Relaxed structures: Fm-3m Ag(111) on P-3m1 Pr2O3(0001)

7 cells of Ag(111) on 4 of Pr2O3(0001), with [3-1-2] along [11-20]; the film is strained by +1.6% and +1.6% in the plane and −1.1% along its normal. The learned potential PET-MAD placed the film on the substrate, for up to three pairs of terminations. DFT then relaxed up to 6 Å on each side of the interface, with the rest of the substrate held and the rest of the film rigid, and the same atoms of each slab alone.

The interface (Ag35O36Pr24), relaxed in r2SCAN+rVV10:
95
Lattice="7.7636 0 0 -3.8818 6.7234 0 0 0 43.2" pbc="T T F"
O -0.001 2.239 7.406
O 3.881 2.239 7.406
O -1.942 5.6 7.406
O 1.94 5.6 7.406
Pr 1.939 1.116 8.063
Pr 5.821 1.116 8.063
Pr -0.002 4.478 8.063
Pr 3.88 4.478 8.063
O 0.003 0.006 9.616
O 3.885 0.006 9.616
O -1.938 3.368 9.616
O 1.944 3.368 9.616
Pr -0.002 2.24 11.13
Pr 3.88 2.24 11.13
Pr -1.943 5.601 11.13
Pr 1.939 5.601 11.13
O 1.943 1.121 11.814
O 5.825 1.121 11.814
O 0.002 4.483 11.814
O 3.884 4.483 11.814
O 0 2.241 13.605
O 3.882 2.241 13.605
O -1.941 5.603 13.605
O 1.941 5.603 13.605
Pr 1.941 1.121 14.254
Pr 5.823 1.121 14.254
Pr 0 4.482 14.254
Pr 3.882 4.482 14.254
O 0 0 15.741
O 3.882 0 15.741
O -1.941 3.362 15.741
O 1.941 3.362 15.741
Pr 0 2.241 17.228
Pr 3.882 2.241 17.228
Pr -1.941 5.603 17.228
Pr 1.941 5.603 17.228
O 1.941 1.121 17.878
O 5.823 1.121 17.878
O 0 4.482 17.878
O 3.882 4.482 17.878
O 0.004 2.239 19.648
O 3.878 2.239 19.65
O -1.941 5.607 19.649
O 1.941 5.603 19.633
Pr 1.941 1.12 20.297
Pr 5.824 1.116 20.297
Pr 0.004 4.485 20.297
Pr 3.878 4.484 20.296
O -1.941 3.361 21.78
O 1.926 3.388 21.79
O 0.027 6.719 21.789
O 3.865 6.7 21.79
Pr 3.894 2.225 23.288
Pr 0.01 2.257 23.291
Pr -1.958 5.601 23.288
Pr 1.942 5.601 23.319
O 1.943 1.121 23.873
O 5.845 1.135 23.921
O -0.026 4.494 23.925
O 3.884 4.454 23.92
Ag 6.337 1.691 26.352
Ag 4.157 3.699 26.363
Ag -0.781 4.583 26.353
Ag 3.585 0.751 26.463
Ag 1.411 2.671 26.463
Ag -3.051 6.552 26.464
Ag 1.944 5.561 26.569
Ag 4.71 2.059 28.704
Ag -0.297 2.992 28.702
Ag -2.477 4.917 28.706
Ag 6.933 0.148 28.765
Ag 1.94 1.08 28.774
Ag 2.515 3.946 28.768
Ag 0.255 5.874 28.766
Ag 5.265 0.433 31.049
Ag 0.275 1.394 31.049
Ag 3.047 2.354 31.049
Ag 5.82 3.315 31.049
Ag 0.829 4.275 31.049
Ag 3.602 5.236 31.049
Ag -1.389 6.196 31.049
Ag 3.606 0.753 33.368
Ag 6.378 1.713 33.368
Ag 1.387 2.674 33.368
Ag 4.16 3.634 33.368
Ag -0.831 4.595 33.368
Ag 1.942 5.555 33.368
Ag -3.049 6.516 33.368
Ag 6.931 0.114 35.695
Ag 1.94 1.074 35.695
Ag 4.713 2.035 35.695
Ag -0.278 2.995 35.695
Ag 2.494 3.956 35.695
Ag -2.497 4.916 35.695
Ag 0.276 5.877 35.695

The strained slab of Fm-3m Ag(111) alone (Ag35), relaxed in r2SCAN+rVV10:
35
Lattice="7.7636 0 0 -3.8818 6.7234 0 0 0 22.4" pbc="T T F"
Ag 3.604 0.759 6.558
Ag 6.376 1.718 6.562
Ag 1.385 2.681 6.559
Ag 4.159 3.639 6.557
Ag -0.835 4.603 6.558
Ag 1.938 5.562 6.561
Ag -3.055 6.522 6.56
Ag 6.934 0.117 8.887
Ag 1.942 1.083 8.883
Ag 4.712 2.042 8.885
Ag -0.279 3 8.884
Ag 2.49 3.963 8.883
Ag -2.498 4.926 8.883
Ag 0.275 5.884 8.884
Ag 5.266 0.436 11.197
Ag 0.275 1.397 11.197
Ag 3.048 2.357 11.197
Ag 5.82 3.317 11.197
Ag 0.829 4.278 11.197
Ag 3.602 5.238 11.197
Ag -1.389 6.199 11.197
Ag 3.606 0.755 13.516
Ag 6.379 1.716 13.516
Ag 1.388 2.676 13.516
Ag 4.16 3.637 13.516
Ag -0.83 4.598 13.516
Ag 1.942 5.558 13.516
Ag -3.049 6.518 13.516
Ag 6.931 0.117 15.843
Ag 1.94 1.077 15.843
Ag 4.713 2.038 15.843
Ag -0.278 2.998 15.843
Ag 2.495 3.958 15.843
Ag -2.496 4.919 15.843
Ag 0.277 5.88 15.843
